Relaxed structures from a DFT study of the reaction N-H* + Si(nPr)(OMe)3 → N-Si(nPr)(OMe)2* + MeOH (first ligand exchange) on β-Si3N4(0001) with 6.0 NH2 and 6.0 NH per nm²

They can include metastable forms and reference structures, such as a clean host or a free molecule. Learned potentials proposed many of the starting structures, and made any amorphous part.

A slab (C6H61N69O3Si46), relaxed in r2SCAN+rVV10 with the first 60 atoms held:
185
Lattice="13.1581 0 0 -6.5791 11.3953 0 0 0 27.5" pbc="T T F"
H 10.907 0.976 6
H 6.859 1.361 6
H 1.971 1.461 6
H 4.328 4.775 6
H 0.28 5.159 6
H 8.55 5.26 6
H -2.251 8.573 6
H 6.859 8.958 6
H 1.971 9.058 6
H 4.546 1.866 6.36
H -0.657 2.727 6.36
H 9.269 3.005 6.359
H -2.033 5.664 6.36
H 5.922 6.525 6.36
H 2.689 6.803 6.359
H 4.546 9.463 6.36
H -0.657 10.323 6.36
H -3.89 10.602 6.359
N 8.772 0 7.197
Si 10.487 0.212 7.197
Si 7.731 1.379 7.197
Si 1.52 2.207 7.197
N -0.203 2.392 7.197
N 4.609 2.426 7.197
N 8.752 2.779 7.197
N 2.193 3.798 7.197
Si 3.908 4.011 7.197
Si 1.152 5.177 7.197
Si 8.099 6.006 7.197
N -1.97 6.225 7.197
N 6.376 6.191 7.197
N 2.173 6.577 7.197
N -4.386 7.597 7.197
Si -2.672 7.809 7.197
Si 7.731 8.975 7.197
Si 1.52 9.804 7.197
N -0.203 9.989 7.197
N 4.609 10.023 7.197
N -4.406 10.375 7.197
N 4.386 0 8.649
N 10.985 1.02 8.649
N 1.97 1.372 8.649
N 6.783 1.406 8.649
Si 5.059 1.591 8.649
Si -1.152 2.42 8.649
Si 9.251 3.586 8.649
N -2.193 3.799 8.649
N 4.406 4.818 8.649
N 0.203 5.205 8.649
N 8.549 5.171 8.649
Si -1.52 5.389 8.649
Si 5.427 6.218 8.649
Si 2.672 7.384 8.649
N 4.386 7.597 8.649
N -2.173 8.617 8.649
N 1.97 8.969 8.649
N 6.782 9.003 8.649
Si 5.059 9.188 8.649
Si -1.152 10.017 8.649
Si -3.908 11.183 8.649
N 8.772 0 10.126
Si 10.492 0.2 10.1
Si 7.738 1.39 10.102
Si 1.506 2.208 10.102
N -0.218 2.393 10.094
N 4.616 2.413 10.095
N 8.76 2.793 10.095
N 2.193 3.798 10.131
Si 3.914 3.999 10.102
Si 1.159 5.189 10.102
Si 8.085 6.005 10.102
N -1.963 6.211 10.095
N 6.36 6.191 10.095
N 2.18 6.59 10.095
N -4.386 7.596 10.132
Si -2.665 7.798 10.102
Si 7.738 8.987 10.102
Si 1.506 9.805 10.102
N -0.219 9.988 10.095
N 4.618 10.01 10.094
N -4.398 10.389 10.095
N 10.99 1.004 11.551
N 1.951 1.375 11.557
N 6.795 1.421 11.555
Si 5.077 1.588 11.557
Si -1.164 2.409 11.554
Si 9.244 3.599 11.558
N 4.409 4.803 11.555
N 0.213 5.218 11.555
N 8.53 5.174 11.558
Si -1.506 5.385 11.556
Si 5.414 6.208 11.556
Si 2.665 7.402 11.556
N 4.385 7.597 11.649
N -2.169 8.599 11.558
N 1.951 8.973 11.554
N 6.795 9.016 11.557
Si 5.074 9.184 11.555
Si -1.16 10.004 11.558
Si -3.91 11.198 11.557
N 4.388 -0.001 11.652
N 10.963 3.798 11.651
N -0.159 2.421 12.937
N 4.553 2.456 12.933
N 8.751 2.722 12.941
N -2.019 6.249 12.94
N 6.42 6.22 12.939
N 2.169 6.525 12.937
N -0.156 10.006 12.943
N 4.564 10.05 12.937
N -4.402 10.32 12.94
Si 10.475 0.228 13.011
Si 7.72 1.358 13.024
Si 1.536 2.21 13.018
Si 3.893 4.029 13.017
Si 1.141 5.163 13.018
Si 8.114 6.007 13.02
Si -2.682 7.823 13.019
Si 7.724 8.959 13.018
Si 1.541 9.802 13.022
N 2.189 3.8 13.184
N -4.387 7.596 13.188
N 2.193 11.393 13.174
H 4.147 1.823 13.62
H 9.51 2.672 13.62
H -0.498 3.099 13.619
H -2.438 5.616 13.62
H 2.92 6.487 13.624
H 6.08 6.896 13.621
H 4.126 9.415 13.606
H -3.644 10.273 13.62
H -0.488 10.698 13.616
N 10.919 1.124 14.423
N 6.705 1.287 14.41
N 2.089 1.376 14.429
N 4.332 4.931 14.428
N 0.141 5.09 14.427
N 8.672 5.169 14.428
N -2.238 8.723 14.432
N 6.719 8.897 14.427
N 2.119 8.987 14.424
H 11.904 1.32 14.535
H 6.03 2.025 14.543
H -1.254 8.927 14.547
H 6.047 9.645 14.535
H 1.774 0.424 14.55
H 8.35 4.218 14.551
H 5.314 5.126 14.561
H -0.524 5.837 14.567
H 1.816 8.046 14.619
H 10.521 0.712 15.259
H 7.109 0.988 15.287
H 2.003 1.908 15.284
H 3.907 4.59 15.279
H 0.639 4.872 15.279
H 8.593 5.697 15.286
H -2.645 8.368 15.286
H 7.225 8.723 15.285
H 2.238 9.557 15.252
H -2.23 4.054 16.083
H 9.045 2.36 16.26
H 4.308 9.126 16.619
H 0.458 9.707 16.62
H -1.037 10.642 16.802
O 3.071 10.743 16.809
H 5.144 10.678 16.821
H 11.379 1.835 17.124
C 4.286 10.081 17.147
C -2.091 3.956 17.162
C -0.061 10.44 17.244
O 7.237 0.274 17.294
C 9.253 2.186 17.323
H -1.053 4.205 17.392
C 10.713 2.547 17.623
Si 8.808 0.431 17.699
H 10.427 4.695 17.652
H 8.579 2.858 17.868
H 4.351 9.91 18.222
H -0.194 10.027 18.248
H 10.908 2.441 18.696
O 9.102 0.018 19.257
H 7.477 0.826 20.281
C 8.567 0.754 20.346
H 8.983 1.766 20.383
H 8.83 0.236 21.268

A slab (C6H61N69O3Si46), relaxed in r2SCAN+rVV10 with the first 60 atoms held:
185
Lattice="13.1581 0 0 -6.5791 11.3953 0 0 0 27.5" pbc="T T F"
H 10.907 0.976 6
H 6.859 1.361 6
H 1.971 1.461 6
H 4.328 4.775 6
H 0.28 5.159 6
H 8.55 5.26 6
H -2.251 8.573 6
H 6.859 8.958 6
H 1.971 9.058 6
H 4.546 1.866 6.36
H -0.657 2.727 6.36
H 9.269 3.005 6.359
H -2.033 5.664 6.36
H 5.922 6.525 6.36
H 2.689 6.803 6.359
H 4.546 9.463 6.36
H -0.657 10.323 6.36
H -3.89 10.602 6.359
N 8.772 0 7.197
Si 10.487 0.212 7.197
Si 7.731 1.379 7.197
Si 1.52 2.207 7.197
N -0.203 2.392 7.197
N 4.609 2.426 7.197
N 8.752 2.779 7.197
N 2.193 3.798 7.197
Si 3.908 4.011 7.197
Si 1.152 5.177 7.197
Si 8.099 6.006 7.197
N -1.97 6.225 7.197
N 6.376 6.191 7.197
N 2.173 6.577 7.197
N -4.386 7.597 7.197
Si -2.672 7.809 7.197
Si 7.731 8.975 7.197
Si 1.52 9.804 7.197
N -0.203 9.989 7.197
N 4.609 10.023 7.197
N -4.406 10.375 7.197
N 4.386 0 8.649
N 10.985 1.02 8.649
N 1.97 1.372 8.649
N 6.783 1.406 8.649
Si 5.059 1.591 8.649
Si -1.152 2.42 8.649
Si 9.251 3.586 8.649
N -2.193 3.799 8.649
N 4.406 4.818 8.649
N 0.203 5.205 8.649
N 8.549 5.171 8.649
Si -1.52 5.389 8.649
Si 5.427 6.218 8.649
Si 2.672 7.384 8.649
N 4.386 7.597 8.649
N -2.173 8.617 8.649
N 1.97 8.969 8.649
N 6.782 9.003 8.649
Si 5.059 9.188 8.649
Si -1.152 10.017 8.649
Si -3.908 11.183 8.649
N 8.773 0 10.129
Si 10.494 0.2 10.102
Si 7.739 1.391 10.102
Si 1.506 2.208 10.102
N -0.218 2.393 10.093
N 4.617 2.413 10.095
N 8.761 2.793 10.096
N 2.193 3.798 10.132
Si 3.914 3.998 10.102
Si 1.159 5.189 10.102
Si 8.085 6.005 10.102
N -1.962 6.212 10.095
N 6.36 6.19 10.095
N 2.18 6.589 10.094
N -4.387 7.597 10.132
Si -2.665 7.798 10.102
Si 7.738 8.988 10.102
Si 1.506 9.805 10.101
N -0.219 9.988 10.094
N 4.618 10.01 10.094
N -4.398 10.389 10.095
N 4.387 0.001 11.649
N 10.993 1.003 11.556
N 1.952 1.377 11.557
N 6.798 1.422 11.556
Si 5.079 1.588 11.557
Si -1.163 2.41 11.554
Si 9.245 3.6 11.56
N 4.41 4.801 11.556
N 0.216 5.221 11.557
N 8.53 5.174 11.559
Si -1.505 5.386 11.556
Si 5.415 6.206 11.555
Si 2.666 7.399 11.554
N 4.385 7.594 11.646
N -2.169 8.6 11.557
N 1.95 8.971 11.553
N 6.794 9.017 11.557
Si 5.072 9.181 11.555
Si -1.163 10.006 11.556
Si -3.91 11.199 11.556
N -2.194 3.799 11.65
N -0.153 2.436 12.932
N 4.562 2.456 12.936
N 8.755 2.722 12.943
N 6.42 6.221 12.938
N -2.019 6.251 12.939
N 2.174 6.526 12.939
N -0.159 10.015 12.939
N 4.551 10.038 12.935
N -4.402 10.321 12.938
Si 10.477 0.223 13.017
Si 7.722 1.359 13.025
Si 1.54 2.213 13.018
Si 3.898 4.027 13.019
Si 1.145 5.164 13.019
Si 8.113 6.008 13.02
Si -2.683 7.825 13.019
Si 7.723 8.961 13.019
Si 1.537 9.804 13.016
N 2.194 3.802 13.187
N -4.387 7.597 13.188
N 2.193 11.392 13.174
H 4.164 1.823 13.628
H 9.509 2.673 13.628
H -0.488 3.122 13.608
H -2.441 5.617 13.617
H 2.929 6.485 13.623
H 6.076 6.894 13.622
H 4.119 9.407 13.609
H -3.647 10.278 13.621
H -0.492 10.708 13.609
N 10.962 1.103 14.424
N 6.719 1.278 14.421
H 11.945 1.346 14.432
N 2.089 1.376 14.429
N 4.34 4.928 14.43
N 0.141 5.092 14.427
N 8.671 5.173 14.428
N -2.235 8.724 14.43
N 6.718 8.904 14.428
N 2.09 8.983 14.434
H -1.252 8.931 14.541
H 6.057 9.662 14.537
H 1.77 0.425 14.55
H 6.071 2.028 14.604
H 8.357 4.222 14.563
H 5.323 5.121 14.563
H -0.529 5.835 14.564
H 1.769 8.033 14.564
H 10.728 0.609 15.279
H 7.155 0.912 15.257
H 1.995 1.907 15.284
H 3.912 4.591 15.281
H 0.629 4.867 15.282
H 8.616 5.707 15.285
H -2.641 8.373 15.287
H 7.227 8.736 15.286
H 1.953 9.545 15.266
H 10.678 4.097 16.109
H 9.098 2.123 16.203
H 4.209 9.063 16.207
H -0.82 10.699 16.682
O 1.204 10.98 16.786
H 0.129 9.23 16.983
H 11.42 1.969 17.173
C 10.782 4.02 17.193
C 4.082 9.457 17.216
C 0.038 10.294 17.222
O 3.856 10.864 17.155
C 9.266 1.984 17.278
H -1.401 4.429 17.468
Si 9.044 0.183 17.634
C 10.637 2.571 17.643
H 10.013 4.65 17.65
H 3.246 8.932 17.69
H 8.467 2.542 17.782
H 4.987 9.269 17.798
H -0.109 10.408 18.296
H 10.801 2.498 18.724
O 2.136 11.198 19.194
H 4.095 11.258 19.912
C 3.063 11.391 20.25
H 9.539 0.998 20.676
H 2.853 10.658 21.03

A slab (C6H61N69O3Si46), relaxed in r2SCAN+rVV10 with the first 60 atoms held:
185
Lattice="13.1581 0 0 -6.5791 11.3953 0 0 0 27.5" pbc="T T F"
H 10.907 0.976 6
H 6.859 1.361 6
H 1.971 1.461 6
H 4.328 4.775 6
H 0.28 5.159 6
H 8.55 5.26 6
H -2.251 8.573 6
H 6.859 8.958 6
H 1.971 9.058 6
H 4.546 1.866 6.36
H -0.657 2.727 6.36
H 9.269 3.005 6.359
H -2.033 5.664 6.36
H 5.922 6.525 6.36
H 2.689 6.803 6.359
H 4.546 9.463 6.36
H -0.657 10.323 6.36
H -3.89 10.602 6.359
N 8.772 0 7.197
Si 10.487 0.212 7.197
Si 7.731 1.379 7.197
Si 1.52 2.207 7.197
N -0.203 2.392 7.197
N 4.609 2.426 7.197
N 8.752 2.779 7.197
N 2.193 3.798 7.197
Si 3.908 4.011 7.197
Si 1.152 5.177 7.197
Si 8.099 6.006 7.197
N -1.97 6.225 7.197
N 6.376 6.191 7.197
N 2.173 6.577 7.197
N -4.386 7.597 7.197
Si -2.672 7.809 7.197
Si 7.731 8.975 7.197
Si 1.52 9.804 7.197
N -0.203 9.989 7.197
N 4.609 10.023 7.197
N -4.406 10.375 7.197
N 4.386 0 8.649
N 10.985 1.02 8.649
N 1.97 1.372 8.649
N 6.783 1.406 8.649
Si 5.059 1.591 8.649
Si -1.152 2.42 8.649
Si 9.251 3.586 8.649
N -2.193 3.799 8.649
N 4.406 4.818 8.649
N 0.203 5.205 8.649
N 8.549 5.171 8.649
Si -1.52 5.389 8.649
Si 5.427 6.218 8.649
Si 2.672 7.384 8.649
N 4.386 7.597 8.649
N -2.173 8.617 8.649
N 1.97 8.969 8.649
N 6.782 9.003 8.649
Si 5.059 9.188 8.649
Si -1.152 10.017 8.649
Si -3.908 11.183 8.649
N 8.773 0 10.129
Si 10.494 0.2 10.102
Si 7.739 1.39 10.102
Si 1.506 2.208 10.102
N -0.218 2.393 10.093
N 4.617 2.413 10.095
N 8.761 2.793 10.095
N 2.193 3.799 10.132
Si 3.914 3.998 10.102
Si 1.159 5.189 10.102
Si 8.085 6.005 10.102
N -1.962 6.212 10.095
N 6.36 6.19 10.094
N 2.181 6.59 10.094
N -4.387 7.597 10.132
Si -2.665 7.798 10.102
Si 7.737 8.987 10.103
Si 1.506 9.805 10.102
N -0.219 9.989 10.094
N 4.617 10.009 10.095
N -4.399 10.389 10.095
N 4.386 0.002 11.648
N 10.994 1.001 11.557
N 1.952 1.377 11.557
N 6.797 1.422 11.554
Si 5.078 1.589 11.557
Si -1.163 2.409 11.554
Si 9.245 3.6 11.559
N -2.194 3.799 11.649
N 4.411 4.801 11.556
N 0.216 5.221 11.557
N 8.529 5.174 11.558
Si -1.504 5.385 11.556
Si 5.415 6.206 11.555
Si 2.665 7.4 11.555
N 4.385 7.594 11.645
N -2.17 8.601 11.556
N 1.95 8.971 11.556
N 6.793 9.017 11.558
Si 5.072 9.181 11.556
Si -1.163 10.007 11.555
Si -3.911 11.2 11.556
N -0.152 2.438 12.931
N 4.566 2.456 12.938
N 8.756 2.722 12.943
N -2.021 6.249 12.937
N 6.419 6.221 12.938
N 2.175 6.525 12.939
N -0.161 10.02 12.936
N 4.55 10.038 12.937
N -4.403 10.321 12.938
Si 10.477 0.223 13.02
Si 7.724 1.359 13.02
Si 1.541 2.213 13.018
Si 3.9 4.027 13.02
Si 1.146 5.163 13.02
Si 8.113 6.008 13.019
Si -2.684 7.824 13.017
Si 7.722 8.961 13.02
Si 1.535 9.804 13.02
N 2.196 3.802 13.187
N -4.388 7.598 13.187
N 2.193 11.393 13.173
H 4.17 1.823 13.631
H 9.514 2.668 13.624
H -0.486 3.125 13.607
H -2.444 5.616 13.616
H 2.929 6.485 13.624
H 6.078 6.896 13.62
H 4.127 9.408 13.618
H -3.649 10.281 13.624
H -0.496 10.708 13.61
N 10.96 1.109 14.422
N 6.726 1.275 14.423
N 2.09 1.377 14.43
H 11.943 1.357 14.425
N 4.341 4.928 14.43
N 0.14 5.092 14.426
N 8.671 5.174 14.426
N -2.229 8.719 14.429
N 6.72 8.898 14.43
N 2.069 8.982 14.444
H -1.241 8.91 14.529
H 1.765 0.428 14.553
H 6.085 2.029 14.616
H 8.36 4.221 14.558
H 5.322 5.127 14.565
H -0.53 5.835 14.558
H 1.749 8.029 14.551
H 6.053 9.648 14.553
H 7.192 0.926 15.25
H 10.733 0.618 15.28
H 1.993 1.91 15.283
H 3.907 4.602 15.282
H 0.63 4.876 15.283
H 8.613 5.706 15.283
H -2.621 8.35 15.285
H 7.226 8.71 15.284
H 1.882 9.527 15.28
H 10.628 4.217 16.146
H 9.107 2.168 16.157
H 3.913 9.039 16.322
H -0.67 10.288 16.594
O 1.251 10.934 16.851
O 3.858 10.947 17.125
C 9.21 2.064 17.244
C 10.669 4.148 17.236
C 4.177 9.563 17.244
H 11.363 2.116 17.266
C -0.081 10.829 17.336
H 5.251 9.477 17.412
H 6.044 0.421 17.471
Si 9.074 0.263 17.649
H -1.545 4.586 17.567
H 9.856 4.759 17.641
H 8.363 2.611 17.679
C 10.537 2.699 17.684
H 3.653 9.105 18.087
H -0.108 10.289 18.286
H 10.64 2.631 18.773
O 2.334 11.368 19.254
H 7.169 0.92 19.899
C 8.225 0.809 20.166
H 8.678 1.804 20.214
H 8.283 0.353 21.155

A slab (C6H61N69O3Si46), relaxed in r2SCAN+rVV10 with the first 60 atoms held:
185
Lattice="13.1581 0 0 -6.5791 11.3953 0 0 0 27.5" pbc="T T F"
H 10.907 0.976 6
H 6.859 1.361 6
H 1.971 1.461 6
H 4.328 4.775 6
H 0.28 5.159 6
H 8.55 5.26 6
H -2.251 8.573 6
H 6.859 8.958 6
H 1.971 9.058 6
H 4.546 1.866 6.36
H -0.657 2.727 6.36
H 9.268 3.005 6.359
H -2.033 5.664 6.36
H 5.922 6.525 6.36
H 2.69 6.803 6.359
H 4.546 9.463 6.36
H -0.657 10.323 6.36
H -3.89 10.602 6.359
N 8.772 0 7.197
Si 10.487 0.212 7.197
Si 7.731 1.378 7.197
Si 1.52 2.207 7.197
N -0.203 2.392 7.197
N 4.609 2.426 7.197
N 8.752 2.779 7.197
N 2.193 3.798 7.197
Si 3.908 4.011 7.197
Si 1.152 5.177 7.197
Si 8.099 6.006 7.197
N -1.97 6.225 7.197
N 6.376 6.19 7.197
N 2.173 6.577 7.197
N -4.386 7.597 7.197
Si -2.672 7.809 7.197
Si 7.731 8.975 7.197
Si 1.52 9.804 7.197
N -0.203 9.989 7.197
N 4.609 10.023 7.197
N -4.406 10.375 7.197
N 4.386 0 8.649
N 10.985 1.02 8.649
N 1.97 1.372 8.649
N 6.782 1.406 8.649
Si 5.059 1.591 8.649
Si -1.152 2.42 8.649
Si 9.251 3.586 8.649
N -2.193 3.798 8.649
N 4.406 4.818 8.649
N 0.203 5.205 8.649
N 8.549 5.171 8.649
Si -1.52 5.39 8.649
Si 5.427 6.218 8.649
Si 2.672 7.384 8.649
N 4.386 7.597 8.649
N -2.173 8.617 8.649
N 1.97 8.969 8.649
N 6.782 9.003 8.649
Si 5.059 9.188 8.649
Si -1.152 10.017 8.649
Si -3.908 11.183 8.649
N 8.773 0 10.128
Si 10.493 0.201 10.104
Si 7.739 1.39 10.1
Si 1.505 2.208 10.102
N -0.219 2.391 10.096
N 4.616 2.413 10.094
N 8.761 2.792 10.095
N 2.192 3.799 10.132
Si 3.914 3.999 10.102
Si 1.158 5.189 10.102
Si 8.085 6.006 10.102
N -1.963 6.211 10.095
N 6.36 6.19 10.095
N 2.182 6.589 10.094
N -4.387 7.597 10.132
Si -2.665 7.797 10.102
Si 7.737 8.987 10.102
Si 1.507 9.805 10.102
N -0.218 9.988 10.094
N 4.618 10.01 10.096
N -4.398 10.389 10.095
N 4.387 0.001 11.649
N 10.99 1.001 11.56
N 1.953 1.376 11.556
N 6.795 1.42 11.55
Si 5.077 1.588 11.555
Si -1.164 2.406 11.558
Si 9.244 3.599 11.559
N 4.411 4.803 11.556
N 0.215 5.218 11.557
N 8.53 5.174 11.557
Si -1.505 5.384 11.556
Si 5.416 6.208 11.557
Si 2.667 7.399 11.555
N 4.386 7.597 11.65
N -2.169 8.6 11.556
N 1.952 8.971 11.555
N 6.794 9.018 11.558
Si 5.073 9.185 11.559
Si -1.162 10.006 11.555
Si -3.91 11.199 11.555
N 10.964 3.797 11.652
N -0.154 2.425 12.937
N 4.563 2.456 12.935
N 8.747 2.724 12.943
N 6.423 6.221 12.94
N -2.017 6.25 12.938
N 2.176 6.522 12.937
N -0.16 10.013 12.938
N 4.556 10.046 12.943
N -4.401 10.322 12.938
Si 10.472 0.228 13.027
Si 7.719 1.358 13.015
Si 1.54 2.21 13.018
Si 3.898 4.027 13.019
Si 1.145 5.162 13.019
Si 8.118 6.009 13.019
Si -2.681 7.823 13.016
Si 7.726 8.961 13.017
Si 1.537 9.801 13.019
N 2.194 3.8 13.186
N -4.385 7.598 13.185
N 2.188 11.393 13.174
H 4.162 1.823 13.626
H 9.513 2.656 13.615
H -0.493 3.105 13.617
H -2.44 5.618 13.618
H 2.93 6.481 13.622
H 6.084 6.901 13.62
H 4.126 9.415 13.619
H -3.644 10.277 13.62
H -0.494 10.708 13.606
N 10.915 1.132 14.426
N 6.71 1.271 14.41
N 2.098 1.375 14.429
N 4.338 4.928 14.428
N 0.143 5.094 14.427
N 8.686 5.174 14.422
N -2.234 8.724 14.427
N 6.721 8.902 14.425
N 2.092 8.978 14.433
H 11.892 1.368 14.525
H 8.401 4.211 14.532
H 1.783 8.022 14.547
H -1.25 8.929 14.532
H 6.053 9.655 14.519
H 1.775 0.426 14.553
H 6.069 2.024 14.606
H 5.318 5.142 14.553
H -0.527 5.838 14.555
H 7.149 0.888 15.235
H 10.528 0.805 15.304
H 1.999 1.909 15.282
H 3.921 4.593 15.285
H 0.639 4.888 15.283
H 8.602 5.69 15.286
H -2.633 8.367 15.284
H 7.225 8.742 15.287
H 1.937 9.523 15.275
H 6.793 4.242 16.345
H 8.593 2.392 16.409
H 4.724 10.013 16.375
H -0.955 10.836 16.439
H -0.252 9.258 16.845
O 1.078 10.817 16.797
C -0.229 10.326 17.077
H 6.201 1.982 17.199
O 10.154 0.033 17.315
H 3.352 9.346 17.268
C 4.128 10.115 17.282
C 6.649 4.069 17.414
C 8.343 2.168 17.453
Si 8.612 0.358 17.733
H 5.631 4.373 17.668
C 6.905 2.607 17.758
H 7.34 4.723 17.952
H 9.052 2.749 18.054
H -0.489 10.468 18.127
H 4.768 9.965 18.154
H 6.684 2.431 18.817
O 1.683 11.306 19.271
H 9.95 0.391 20.391
C 8.865 0.532 20.394
H 8.651 1.605 20.421
H 8.456 0.074 21.295

A slab (C5H57N69O2Si46), relaxed in r2SCAN+rVV10 with the first 60 atoms held:
179
Lattice="13.1581 0 0 -6.5791 11.3953 0 0 0 27.5" pbc="T T F"
H 10.907 0.976 6
H 6.859 1.361 6
H 1.971 1.461 6
H 4.328 4.775 6
H 0.28 5.159 6
H 8.55 5.26 6
H -2.251 8.573 6
H 6.859 8.958 6
H 1.971 9.058 6
H 4.546 1.866 6.36
H -0.657 2.727 6.36
H 9.269 3.005 6.359
H -2.033 5.664 6.36
H 5.922 6.525 6.36
H 2.689 6.803 6.359
H 4.546 9.463 6.36
H -0.657 10.323 6.36
H -3.89 10.602 6.359
N 8.772 0 7.197
Si 10.487 0.212 7.197
Si 7.731 1.379 7.197
Si 1.52 2.207 7.197
N -0.203 2.392 7.197
N 4.609 2.426 7.197
N 8.752 2.779 7.197
N 2.193 3.798 7.197
Si 3.908 4.011 7.197
Si 1.152 5.177 7.197
Si 8.099 6.006 7.197
N -1.97 6.225 7.197
N 6.376 6.191 7.197
N 2.173 6.577 7.197
N -4.386 7.597 7.197
Si -2.672 7.809 7.197
Si 7.731 8.975 7.197
Si 1.52 9.804 7.197
N -0.203 9.989 7.197
N 4.609 10.023 7.197
N -4.406 10.375 7.197
N 4.386 0 8.649
N 10.985 1.02 8.649
N 1.97 1.372 8.649
N 6.783 1.406 8.649
Si 5.059 1.591 8.649
Si -1.152 2.42 8.649
Si 9.251 3.586 8.649
N -2.193 3.799 8.649
N 4.406 4.818 8.649
N 0.203 5.205 8.649
N 8.549 5.171 8.649
Si -1.52 5.389 8.649
Si 5.427 6.218 8.649
Si 2.672 7.384 8.649
N 4.386 7.597 8.649
N -2.173 8.617 8.649
N 1.97 8.969 8.649
N 6.782 9.003 8.649
Si 5.059 9.188 8.649
Si -1.152 10.017 8.649
Si -3.908 11.183 8.649
Si 10.492 0.2 10.101
Si 7.739 1.388 10.101
Si 1.506 2.209 10.101
N -0.219 2.394 10.095
N 4.616 2.415 10.094
N 8.762 2.79 10.094
N 2.192 3.8 10.13
Si 3.913 3.999 10.101
Si 1.158 5.19 10.102
Si 8.086 6.006 10.101
N -1.961 6.211 10.095
N 6.36 6.19 10.095
N 2.182 6.591 10.097
N -4.386 7.597 10.13
Si -2.665 7.797 10.1
Si 7.738 8.987 10.1
Si 1.506 9.801 10.107
N -0.218 9.988 10.093
N 4.614 10.008 10.096
N -4.4 10.389 10.093
N 2.193 11.392 10.127
N 4.384 0.005 11.641
N 10.992 1.002 11.553
N 1.954 1.379 11.554
N 6.795 1.423 11.553
Si 5.078 1.589 11.555
Si -1.162 2.407 11.558
Si 9.247 3.599 11.558
N 4.412 4.8 11.557
N 0.217 5.224 11.559
N 8.531 5.173 11.555
Si -1.505 5.386 11.559
Si 5.417 6.205 11.556
Si 2.666 7.398 11.56
N -2.167 8.602 11.551
N 1.94 8.965 11.572
N 6.793 9.015 11.553
Si 5.074 9.183 11.556
Si -1.167 10.011 11.551
Si -3.911 11.202 11.551
N -2.192 3.798 11.652
N 4.385 7.595 11.654
N -0.155 2.413 12.939
N 4.579 2.451 12.944
N 8.749 2.73 12.941
N 6.422 6.217 12.939
N -2.02 6.254 12.941
N -0.17 10.037 12.935
N 4.56 10.049 12.938
N -4.402 10.324 12.931
Si 10.472 0.231 13.017
Si 7.722 1.364 13.019
Si 1.539 2.204 13.021
Si 3.905 4.017 13.019
Si 1.145 5.149 13.02
Si 8.117 6.006 13.017
N 2.189 6.513 12.953
Si -2.686 7.83 13.012
Si 7.73 8.962 13.009
Si 1.522 9.822 13.029
N 8.77 0.002 13.144
N 2.2 3.793 13.179
N 8.77 7.595 13.175
H 4.173 1.818 13.632
H 9.504 2.676 13.626
H -0.498 3.078 13.632
H -2.463 5.623 13.61
H 2.984 6.394 13.585
H 6.087 6.899 13.619
H 4.183 9.42 13.641
H -3.644 10.272 13.612
H -0.504 10.731 13.604
H 1.856 7.949 14.274
N 10.888 1.116 14.437
N 6.752 1.26 14.442
N 2.106 1.374 14.426
N 4.334 4.936 14.423
N 0.135 5.068 14.415
N 8.683 5.18 14.425
N -2.259 8.759 14.404
N 6.736 8.907 14.422
H -0.575 5.781 14.504
H -1.28 8.989 14.503
N 1.963 8.951 14.462
H 6.095 9.678 14.547
H 1.798 0.421 14.557
H 11.864 1.31 14.603
H 8.384 4.226 14.565
H 5.316 5.131 14.561
H 6.109 2.009 14.653
H 10.425 0.731 15.252
H 7.276 0.954 15.253
H 2.034 1.906 15.282
H 3.897 4.62 15.277
H 0.624 4.927 15.288
H 8.634 5.717 15.28
H -2.636 8.402 15.271
H 7.249 8.719 15.273
H 4.416 7.817 15.528
H -0.432 7.359 15.893
Si 1.917 9.321 16.124
O 2.325 10.921 16.269
C 4.348 8.284 16.515
H 4.834 9.265 16.468
H -0.405 9.787 16.606
C -0.32 7.648 16.941
O 3.002 8.4 16.946
C 0.301 9.05 17.014
H 1.463 6.442 17.237
H 4.887 7.663 17.233
H 9.46 1.116 17.426
H -1.335 7.683 17.354
C 9.013 0.128 17.551
H -0.054 5.619 17.652
C 0.474 6.575 17.677
H 8.03 0.25 18.017
H 0.442 9.327 18.066
H 3.066 10.931 18.22
H 0.624 6.847 18.724
